Relaxed crystal structures

HgNiSe2 (I4/mcm), relaxed in r2SCAN+rVV10:
{"group": "I4/mcm", "cell": {"a": 7.818, "c": 5.677}, "sites": [["Hg", "4c", 0, 0, 0], ["Ni", "4b", 0, 0.5, 0.25], ["Se", "8h", 0.1611, 0.6611, 0]]}

HgNiSe2 (C2/m), relaxed in r2SCAN+rVV10:
{"group": "C2/m", "cell": {"a": 8.167, "b": 3.456, "c": 6.334, "beta": 105.49}, "sites": [["Ni", "2a", 0, 0, 0], ["Hg", "2d", 0, 0.5, 0.5], ["Se", "4i", 0.6559, 0, 0.2039]]}

HgNiSe2 (P-3m1), relaxed in r2SCAN+rVV10:
{"group": "P-3m1", "cell": {"a": 7.075, "c": 7.815}, "sites": [["Ni", "1a", 0, 0, 0], ["Ni", "3e", 0.5, 0, 0], ["Se", "6i", 0.8274, 0.1726, 0.1472], ["Se", "2d", "1/3", "2/3", 0.3], ["Hg", "3f", 0.5, 0, 0.5], ["Hg", "1b", 0, 0, 0.5]]}

HgNiSe2 (P3), no spin, relaxed in r2SCAN+rVV10:
{"group": "P3", "cell": {"a": 7.064, "c": 23.969}, "sites": [["Ni", "1a", 0, 0, 0], ["Ni", "3d", 0.4957, -0.0054, -0.0013], ["Se", "3d", 0.8246, 0.1723, 0.0459], ["Se", "3d", 0.1678, 0.8277, 0.9503], ["Ni", "1a", 0, 0, 0.2143], ["Ni", "3d", 0.5002, 0.0001, 0.2154], ["Se", "3d", 0.8287, 0.1715, 0.2644], ["Se", "3d", 0.1734, 0.8269, 0.1659], ["Ni", "1a", 0, 0, 0.4295], ["Ni", "3d", 0.4951, -0.0097, 0.4341], ["Se", "3d", 0.8274, 0.1727, 0.483], ["Se", "3d", 0.1729, 0.827, 0.3822], ["Hg", "1b", "1/3", "2/3", 0.0721], ["Hg", "1b", "1/3", "2/3", 0.2889], ["Hg", "1b", "1/3", "2/3", 0.5119], ["Hg", "1c", "2/3", "1/3", 0.1409], ["Hg", "1c", "2/3", "1/3", 0.3606], ["Hg", "1c", "2/3", "1/3", 0.8197], ["Hg", "1a", 0, 0, 0.5631], ["Hg", "1c", "2/3", "1/3", 0.5696], ["Se", "1b", "1/3", "2/3", 0.6306], ["Se", "1a", 0, 0, 0.6676], ["Se", "1c", "2/3", "1/3", 0.6742], ["Hg", "3d", 0.33, 0.9409, 0.707], ["Se", "3d", 0.3329, -0.0596, 0.8155], ["Hg", "1a", 0, 0, 0.8201]]}

HgNiSe2 (P1), relaxed in r2SCAN+rVV10:
{"group": "P1", "cell": {"a": 6.975, "b": 7.042, "c": 39.479, "alpha": 88.37, "beta": 88.32, "gamma": 120.12}, "sites": [["Ni", "1a", 0, 0, 0], ["Ni", "1a", 0.5004, -0.0026, -0.0002], ["Ni", "1a", 0.0051, 0.5029, -0.0006], ["Ni", "1a", 0.5018, 0.5028, -0.001], ["Ni", "1a", -0.0374, -0.0384, 0.1339], ["Ni", "1a", 0.4625, -0.0385, 0.1337], ["Ni", "1a", -0.0374, 0.4617, 0.1337], ["Ni", "1a", 0.4627, 0.4616, 0.1337], ["Ni", "1a", -0.0753, -0.0754, 0.2676], ["Ni", "1a", 0.4247, -0.0755, 0.2676], ["Ni", "1a", -0.0751, 0.4247, 0.2676], ["Ni", "1a", 0.4247, 0.4247, 0.2676], ["Ni", "1a", -0.113, -0.1119, 0.4014], ["Ni", "1a", 0.3874, -0.1113, 0.4014], ["Ni", "1a", -0.1126, 0.3881, 0.4014], ["Ni", "1a", 0.3868, 0.3881, 0.4014], ["Ni", "1a", -0.1544, -0.1537, 0.5354], ["Ni", "1a", 0.3489, -0.1483, 0.5344], ["Ni", "1a", -0.1572, 0.3451, 0.5359], ["Ni", "1a", 0.3452, 0.3455, 0.5359], ["Se", "1a", 0.8208, 0.1644, 0.0297], ["Se", "1a", 0.8203, 0.6475, 0.0296], ["Se", "1a", 0.3365, 0.1646, 0.0292], ["Se", "1a", 0.1815, 0.8425, 0.9693], ["Se", "1a", 0.1796, 0.3467, 0.9687], ["Se", "1a", 0.6714, 0.8418, 0.9691], ["Se", "1a", 0.7821, 0.1246, 0.164], ["Se", "1a", 0.7816, 0.6084, 0.1642], ["Se", "1a", 0.2966, 0.1242, 0.1639], ["Se", "1a", 0.1427, 0.7991, 0.1034], ["Se", "1a", 0.1435, 0.3144, 0.1034], ["Se", "1a", 0.6292, 0.7992, 0.1036], ["Se", "1a", 0.7443, 0.0876, 0.2979], ["Se", "1a", 0.7438, 0.5716, 0.298], ["Se", "1a", 0.2587, 0.0873, 0.2977], ["Se", "1a", 0.1051, 0.7618, 0.2372], ["Se", "1a", 0.1056, 0.2775, 0.2372], ["Se", "1a", 0.5909, 0.762, 0.2374], ["Se", "1a", 0.707, 0.0509, 0.4317], ["Se", "1a", 0.7058, 0.5345, 0.4318], ["Se", "1a", 0.2208, 0.0509, 0.4315], ["Se", "1a", 0.0674, 0.7253, 0.3712], ["Se", "1a", 0.0681, 0.2413, 0.371], ["Se", "1a", 0.5532, 0.7256, 0.3713], ["Se", "1a", 0.6645, 0.0056, 0.5657], ["Se", "1a", 0.6658, 0.499, 0.567], ["Se", "1a", 0.1787, 0.0063, 0.5653], ["Se", "1a", 0.0259, 0.6832, 0.5054], ["Se", "1a", 0.0251, 0.1979, 0.5058], ["Se", "1a", 0.5104, 0.6823, 0.5055], ["Hg", "1a", 0.3227, 0.6539, 0.0456], ["Hg", "1a", 0.2826, 0.6152, 0.1793], ["Hg", "1a", 0.2448, 0.5785, 0.3132], ["Hg", "1a", 0.2071, 0.5418, 0.4473], ["Hg", "1a", 0.1409, 0.4798, 0.5804], ["Hg", "1a", 0.7025, 0.3647, 0.9551], ["Hg", "1a", 0.6425, 0.3081, 0.088], ["Hg", "1a", 0.6048, 0.271, 0.222], ["Hg", "1a", 0.5671, 0.2346, 0.3559], ["Hg", "1a", 0.5263, 0.1961, 0.4896], ["Hg", "1a", 0.2827, 0.2932, 0.6725], ["Se", "1a", 0.955, 1.0145, 0.6405], ["Se", "1a", 0.2936, 0.6655, 0.6356], ["Hg", "1a", 0.6567, 0.9704, 0.6835], ["Hg", "1a", 0.9697, 0.6351, 0.6704], ["Hg", "1a", -0.051, -0.0386, 0.766], ["Se", "1a", 0.3192, 0.904, 0.7198], ["Se", "1a", 0.6216, 0.5304, 0.7076], ["Se", "1a", -0.0018, 0.2749, 0.7305], ["Hg", "1a", 0.2793, 0.6379, 0.7703], ["Hg", "1a", 0.6221, 0.2855, 0.7599], ["Hg", "1a", 0.2417, -0.0475, 0.8472], ["Se", "1a", 0.2764, 0.3863, 0.8211], ["Se", "1a", 0.5809, 0.0208, 0.8112], ["Se", "1a", -0.1015, 0.6443, 0.8009], ["Hg", "1a", 0.6136, 0.6306, 0.8575], ["Hg", "1a", 0.9311, 0.283, 0.8608], ["Hg", "1a", 0.3002, -0.326, 0.9058], ["Se", "1a", 0.6011, 0.2583, 0.8948], ["Se", "1a", 0.9426, 0.9136, 0.8901]]}

HgNiSe2 (P-3m1), relaxed in r2SCAN+rVV10:
{"group": "P-3m1", "cell": {"a": 7.477, "c": 4.943}, "sites": [["Ni", "3e", 0.5, 0, 0], ["Se", "6i", 0.8133, 0.1867, 0.232], ["Hg", "2d", "1/3", "2/3", 0.3421], ["Hg", "1b", 0, 0, 0.5]]}

HgNiSe2 (P21/c), relaxed in r2SCAN+rVV10:
{"group": "P2_1/c", "cell": {"a": 6.64, "b": 4.282, "c": 6.367, "beta": 113.54}, "sites": [["Hg", "2a", 0, 0, 0], ["Ni", "2d", 0.5, 0, 0.5], ["Se", "4e", 0.3068, 0.3785, 0.2267]]}

HgNiSe2 (P-1), no spin, relaxed in r2SCAN+rVV10:
{"group": "P-1", "cell": {"a": 5.437, "b": 7.021, "c": 12.725, "alpha": 88.71, "beta": 84.41, "gamma": 86.83}, "sites": [["Hg", "1a", 0, 0, 0], ["Hg", "1c", 0, 0.5, 0], ["Hg", "2i", 0.33, 0.2376, 0.5726], ["Hg", "2i", 0.3831, 0.7546, 0.1048], ["Ni", "1b", 0, 0, 0.5], ["Ni", "1g", 0, 0.5, 0.5], ["Ni", "2i", 0.033, 0.7646, 0.2667], ["Ni", "2i", 0.036, 0.2628, 0.2592], ["Se", "2i", 0.1948, 0.9803, 0.807], ["Se", "2i", 0.2012, 0.4654, 0.7943], ["Se", "2i", 0.2152, 0.7399, 0.5678], ["Se", "2i", 0.2408, 0.502, 0.3391], ["Se", "2i", 0.2479, 0.9976, 0.3406], ["Se", "2i", 0.3188, 0.2777, 0.0899]]}

HgNiSe2 (C2/m), relaxed in r2SCAN+rVV10:
{"group": "C2/m", "cell": {"a": 80.685, "b": 7.025, "c": 5.362, "beta": 90.86}, "sites": [["Hg", "4i", 0.0247, 0, 0.3525], ["Hg", "4i", 0.1244, 0, 0.7415], ["Hg", "4i", 0.1673, 0, 0.4977], ["Hg", "4i", 0.4011, 0, 0.6002], ["Hg", "4i", 0.4501, 0, 0.3152], ["Hg", "8j", 0.1925, 0.2506, 0.2311], ["Hg", "8j", 0.2309, 0.25, 0.7499], ["Ni", "2a", 0, 0, 0], ["Ni", "2b", 0, 0.5, 0], ["Ni", "4i", 0.0746, 0, 0.0381], ["Ni", "4i", 0.1483, 0, 0.1032], ["Ni", "4i", 0.3498, 0, 0.885], ["Ni", "4i", 0.4254, 0, 0.9613], ["Ni", "8j", 0.0373, 0.25, 0.0184], ["Ni", "8j", 0.1118, 0.2516, 0.0693], ["Se", "4i", 0.0493, 0, 0.8023], ["Se", "4i", 0.0995, 0, 0.2806], ["Se", "4i", 0.2146, 0, 0.2165], ["Se", "4i", 0.2529, 0, 0.7354], ["Se", "4i", 0.291, 0, 0.2296], ["Se", "4i", 0.3274, 0, 0.5948], ["Se", "4i", 0.3749, 0, 0.1325], ["Se", "4i", 0.4747, 0, 0.7648], ["Se", "8j", 0.013, 0.2419, 0.7807], ["Se", "8j", 0.0615, 0.2581, 0.2565], ["Se", "8j", 0.0878, 0.2599, 0.8216], ["Se", "8j", 0.1353, 0.2447, 0.3185], ["Se", "8j", 0.1629, 0.236, 0.9032]]}

HgNiSe2 (I212121), relaxed in r2SCAN+rVV10:
{"group": "I2_12_12_1", "cell": {"a": 5.604, "b": 5.973, "c": 11.238}, "sites": [["Hg", "4c", 0, 0.25, 0.1266], ["Ni", "4c", 0, 0.25, 0.6243], ["Se", "4a", 0.6902, 0, 0.25], ["Se", "4b", 0.25, 0.9505, 0]]}

HgNiSe2 (P63/m), relaxed in r2SCAN+rVV10:
{"group": "P6_3/m", "cell": {"a": 14.681, "c": 3.221}, "sites": [["Ni", "6h", 0.553, 0.2717, 0.25], ["Se", "6h", 0.3705, 0.1773, 0.25], ["Se", "6h", 0.8232, 0.4182, 0.75], ["Hg", "6h", 0.3588, 0.343, 0.75]]}
